Relaxed structures: P4/nmm SrHCl(001) on F-43m InP(100)

2 cells of SrHCl(001) on 2 of InP(100), with [1-10] along [001]; the film is strained by +1.9% and +1.9% in the plane and −1.9% along its normal. The learned potential PET-MAD placed the film on the substrate, for up to three pairs of terminations. DFT then relaxed up to 6 Å on each side of the interface, with the rest of the substrate held and the rest of the film rigid, and the same atoms of each slab alone.

The interface (12 Cl, 12 H, 16 In, 16 P and 12 Sr atoms), relaxed in r2SCAN+rVV10:
68
Lattice="4.162 4.162 0 -4.162 4.162 0 0 0 56" pbc="T T F"
In -0.001 0.005 7.121
P 0.001 2.387 7.329
P 0.001 5.946 7.327
In -2.08 6.242 8.882
In 2.078 6.242 8.883
P -2.088 4.161 10.37
P 2.088 4.16 10.37
In 0 0 11.833
In 0 4.162 11.833
P 0 2.081 13.305
P 0 6.243 13.305
In -2.081 2.081 14.776
In 2.081 2.081 14.776
P -2.081 4.162 16.248
P 2.081 4.162 16.248
In 0 0 17.719
In 0 4.162 17.719
P 0 2.081 19.191
P 0 6.243 19.191
In -2.081 2.081 20.662
In 2.081 2.081 20.662
P -2.081 4.162 22.134
P 2.081 4.162 22.134
In 0 0 23.605
In 0 4.162 23.605
P 0.001 2.093 25.076
P 0 6.231 25.076
In -2.08 2.082 26.564
In 2.082 2.082 26.564
P -2.385 4.163 28.094
P 2.386 4.163 28.094
In 0.001 4.162 28.388
Cl 0.001 2.195 30.506
Cl 0.001 6.131 30.506
Sr -2.111 4.163 31.49
Sr 2.114 4.163 31.489
H 0.002 0.001 32.838
H -2.079 2.082 32.861
H 2.083 2.082 32.861
H 0.002 4.163 32.884
Sr 0.002 2.094 34.231
Sr 0.002 6.233 34.231
Cl -2.079 4.163 35.238
Cl 2.083 4.163 35.238
Cl 0.001 2.082 37.276
Cl 0.001 6.244 37.276
Sr -2.08 4.163 38.283
Sr 2.083 4.163 38.283
H -2.081 2.084 39.661
H 2.081 2.084 39.661
H -4.159 4.162 39.659
H 0.003 4.162 39.659
Sr 0.001 2.082 41.038
Sr 0.001 6.244 41.038
Cl -2.079 4.163 42.045
Cl 2.083 4.163 42.045
Cl 0.001 2.082 44.083
Cl 0.001 6.244 44.083
Sr -2.088 4.164 45.105
Sr 2.074 4.164 45.105
H 2.076 2.085 46.465
H -0.004 4.163 46.464
H 4.158 4.163 46.464
H 2.076 6.247 46.465
Sr -0.003 2.085 47.833
Sr -0.003 6.247 47.833
Cl -2.085 4.17 48.913
Cl 2.077 4.17 48.913

The strained slab of P4/nmm SrHCl(001) alone (12 Cl, 12 H and 12 Sr atoms), relaxed in r2SCAN+rVV10:
36
Lattice="4.162 4.162 0 -4.162 4.162 0 0 0 32" pbc="T T F"
Cl 0.004 2.085 6.747
Cl 0.009 6.252 6.754
Sr -2.074 4.167 7.826
Sr 2.088 4.17 7.829
H 0.004 0.006 9.197
H -2.074 2.084 9.199
H 2.085 2.085 9.198
H 0.003 4.166 9.197
Sr 0.006 2.083 10.559
Sr 0.006 6.247 10.555
Cl -2.079 4.162 11.578
Cl 2.082 4.162 11.578
Cl 0 2.08 13.616
Cl 0 6.242 13.616
Sr -2.08 4.162 14.623
Sr 2.082 4.162 14.623
H -2.082 2.082 16.001
H 2.081 2.082 16.001
H -4.16 4.161 15.999
H 0.003 4.161 15.999
Sr 0.001 2.081 17.377
Sr 0.001 6.243 17.377
Cl -2.079 4.162 18.385
Cl 2.082 4.162 18.385
Cl 0 2.08 20.423
Cl 0 6.242 20.423
Sr -2.089 4.163 21.445
Sr 2.073 4.163 21.445
H 2.075 2.084 22.805
H -0.004 4.162 22.804
H 4.158 4.162 22.804
H 2.075 6.246 22.805
Sr -0.003 2.084 24.172
Sr -0.003 6.246 24.172
Cl -2.085 4.169 25.253
Cl 2.077 4.169 25.253

The interface (12 Cl, 12 H, 16 In, 16 P and 12 Sr atoms), relaxed in r2SCAN+rVV10:
68
Lattice="4.162 4.162 0 -4.162 4.162 0 0 0 60.48" pbc="T T F"
P 0.004 6.188 7.895
In -1.606 6.25 9.717
In 1.603 6.253 9.728
P -2.086 4.17 11.129
P 2.081 4.167 11.126
In -0.003 0.025 12.624
In -0.002 4.137 12.62
P 0 2.081 14.088
P 0 6.243 14.088
In -2.081 2.081 15.56
In 2.081 2.081 15.56
P -2.081 4.162 17.031
P 2.081 4.162 17.031
In 0 0 18.503
In 0 4.162 18.503
P 0 2.081 19.974
P 0 6.243 19.974
In -2.081 2.081 21.446
In 2.081 2.081 21.446
P -2.081 4.162 22.917
P 2.081 4.162 22.917
In 0 0 24.389
In 0 4.162 24.389
P 0 2.081 25.86
P 0 6.243 25.86
In 2.073 6.241 27.305
In -2.064 6.242 27.376
P -2.182 4.114 28.826
P 1.979 4.207 28.827
In -0.14 0.426 30.269
In -0.14 3.73 30.271
P 0.751 2.078 31.829
Cl -2.182 4.083 34.072
Cl 1.982 4.219 34.074
Sr -0.123 2.07 35.091
Sr -0.116 6.232 35.182
H 1.955 2.069 36.487
H -0.123 4.149 36.501
H 4.039 4.152 36.501
H 1.956 6.232 36.516
Sr -2.206 4.15 37.875
Sr 1.956 4.151 37.875
Cl -0.127 2.069 38.878
Cl -0.127 6.231 38.878
Cl -2.209 4.149 40.916
Cl 1.953 4.149 40.916
Sr -0.127 2.069 41.923
Sr -0.127 6.231 41.923
H 1.955 2.068 43.299
H -0.129 4.151 43.301
H 4.033 4.151 43.301
H 1.955 6.23 43.299
Sr -2.208 4.15 44.677
Sr 1.954 4.15 44.677
Cl -0.127 2.069 45.684
Cl -0.127 6.231 45.684
Cl -2.209 4.149 47.722
Cl 1.953 4.149 47.722
Sr -0.136 2.07 48.744
Sr -0.136 6.232 48.744
H 1.949 2.069 50.103
H -0.134 4.153 50.104
H 4.028 4.153 50.104
H 1.949 6.231 50.103
Sr -2.212 4.153 51.472
Sr 1.95 4.153 51.472
Cl -0.133 2.076 52.552
Cl -0.132 6.238 52.552
